Relaxed surfaces of SeMg2F2 (I41/amd)

Miller indices refer to the conventional cell with roughly a = 4.0 Å, c = 22.3 Å. A slab's termination, or an adsorbate's site, needn't be the most stable one. Unless it was free, the lattice is the bulk crystal's, which may come from another functional.

A (116) slab (20 F, 20 Mg and 10 Se atoms), relaxed in r2SCAN:
50
Lattice="5.7635 0 0 0 13.8409 0 0 0 25.381" pbc="T T F"
F 0.832 3.283 7.294
F 0.609 10.204 7.294
Se 5.638 6.891 7.975
Se 1.567 13.812 7.975
Mg 0.024 1.871 8.296
Mg 1.417 8.792 8.296
Mg 0.938 4.72 8.534
Mg 0.503 11.64 8.534
F 4.224 1.374 9.406
F 2.981 8.295 9.406
F 5.609 3.42 9.533
F 1.596 10.341 9.533
Mg 2.806 0.05 10.176
Mg 4.399 6.97 10.176
Se 2.774 4.978 10.325
Se 4.43 11.899 10.325
Mg 4.114 2.866 10.729
Mg 3.09 9.787 10.729
F 2.776 1.565 11.482
F 4.429 8.486 11.482
F 5.732 6.363 11.669
F 1.472 13.284 11.669
Mg 1.392 5.108 12.465
Mg 0.049 12.028 12.465
Se 5.689 3.041 12.691
Se 1.516 9.961 12.691
Mg 1.392 0.974 12.916
Mg 0.049 7.895 12.916
F 1.472 6.639 13.712
F 5.732 13.56 13.712
F 2.776 4.517 13.899
F 4.429 11.437 13.899
Mg 4.114 3.216 14.652
Mg 3.09 10.136 14.652
Se 2.774 1.104 15.056
Se 4.43 8.024 15.056
Mg 2.806 6.032 15.205
Mg 4.399 12.953 15.205
F 5.609 2.662 15.848
F 1.596 9.582 15.848
F 4.224 4.708 15.975
F 2.981 11.628 15.975
Mg 0.938 1.362 16.847
Mg 0.503 8.282 16.847
Mg 0.024 4.21 17.085
Mg 1.417 11.131 17.085
Se 1.567 6.111 17.406
Se 5.638 13.031 17.406
F 0.832 2.799 18.087
F 0.609 9.719 18.087

A (118) slab (24 F, 24 Mg and 12 Se atoms), relaxed in r2SCAN:
60
Lattice="5.7635 0 0 2.8817 15.802 0 0 0 28.2234" pbc="T T F"
F 6.233 4.64 8.333
Se 5.63 1.229 8.546
F 6.159 11.533 9.02
Mg 1.34 3.139 9.131
F 2.65 13.321 9.328
Mg 3.673 14.862 9.274
Se 7.244 8.178 9.424
Mg 6.196 5.948 9.721
Mg 5.609 9.972 9.919
F 2.929 2.525 10.143
Mg 6.961 12.614 10.401
F 1.554 4.54 10.524
Mg 4.337 1.145 10.73
Se 5.73 14.863 10.681
F 4.076 9.446 11.008
F 5.816 11.215 11.444
Se 4.366 6.019 11.529
Mg 2.711 8.01 11.641
Mg 3.054 3.86 11.653
F 5.747 0.333 12.077
F 4.412 2.47 12.195
Mg 4.233 10.651 12.593
Se 2.769 12.718 12.566
Mg 4.302 14.716 12.773
F 1.387 7.212 13.028
F 2.869 9.228 13.214
Mg 5.819 1.68 13.533
Se 1.474 3.78 13.609
Mg 5.738 5.839 13.681
F 1.494 0.326 14.13
F 5.71 13.989 14.093
Mg 7.23 8.476 14.543
Se 5.73 10.535 14.615
Mg 7.149 12.635 14.69
F 4.335 5.087 15.01
F 5.818 7.103 15.195
Mg 5.784 15.401 15.45
Mg 2.971 3.664 15.631
Se 4.436 1.597 15.658
F 2.792 11.845 16.028
F 7.221 13.982 16.146
Mg 4.493 6.305 16.582
Mg 4.15 10.455 16.57
Se 2.838 8.296 16.694
F 1.389 3.1 16.779
F 3.128 4.869 17.216
Mg 2.867 13.17 17.494
Se 4.356 15.255 17.543
F 5.65 9.775 17.699
Mg 6.007 1.701 17.822
F 4.275 11.79 18.08
Mg 1.595 4.343 18.304
Mg 6.772 8.367 18.502
Se 5.724 6.137 18.799
F 4.554 0.994 18.896
Mg 6.413 15.255 18.949
Mg 5.865 11.176 19.092
F 1.045 2.782 19.204
Se 7.338 13.086 19.677
F 6.735 9.675 19.89

A (1 1 10) slab (24 F, 24 Mg and 12 Se atoms), relaxed in r2SCAN:
60
Lattice="5.7635 0 0 0 18.0123 0 0 0 23.6188" pbc="T T F"
Se 2.808 2.067 7.299
F 3.843 5.471 7.255
Se 1.515 11.073 7.299
F 0.48 14.477 7.255
F 1.648 7.32 7.654
F 2.675 16.326 7.654
Mg 0.604 8.839 7.815
Mg 3.718 17.845 7.815
Mg 4.384 3.847 8.031
Mg 5.703 12.853 8.031
Mg 3.068 6.489 8.688
Mg 1.254 15.495 8.688
F 0.155 3.208 9.04
F 4.168 12.214 9.04
Se 4.304 8.696 9.214
Se 0.018 17.703 9.214
Mg 1.524 1.768 9.472
Mg 2.799 10.774 9.472
F 4.208 4.942 9.659
F 0.114 13.948 9.659
F 2.952 0.81 10.712
F 1.371 9.816 10.712
Mg 0.027 4.276 10.759
Se 1.494 6.345 10.787
Mg 4.295 13.283 10.759
Se 2.829 15.351 10.787
F 1.462 2.82 11.139
F 2.861 11.826 11.139
Mg 5.739 8.315 11.286
Mg 4.347 17.321 11.286
Mg 2.857 1.923 12.333
Mg 1.465 10.929 12.333
F 4.344 7.418 12.48
F 5.742 16.424 12.48
Se 4.375 3.892 12.832
Se 5.711 12.898 12.832
F 4.253 0.422 12.907
Mg 2.909 5.961 12.859
F 0.07 9.428 12.907
Mg 1.413 14.967 12.859
F 1.327 5.295 13.96
F 2.996 14.301 13.96
Mg 4.406 8.47 14.147
Mg 5.68 17.476 14.147
Se 1.423 1.541 14.405
Se 2.9 10.547 14.405
F 3.036 7.03 14.579
F 1.286 16.036 14.579
Mg 0.186 3.749 14.931
Mg 4.136 12.755 14.931
Mg 1.502 6.39 15.588
Mg 2.821 15.396 15.588
Mg 3.486 1.399 15.804
Mg 0.836 10.405 15.804
F 4.53 2.917 15.964
F 5.556 11.923 15.964
Se 5.69 8.171 16.32
Se 4.396 17.177 16.32
F 0.961 4.767 16.364
F 3.362 13.773 16.364
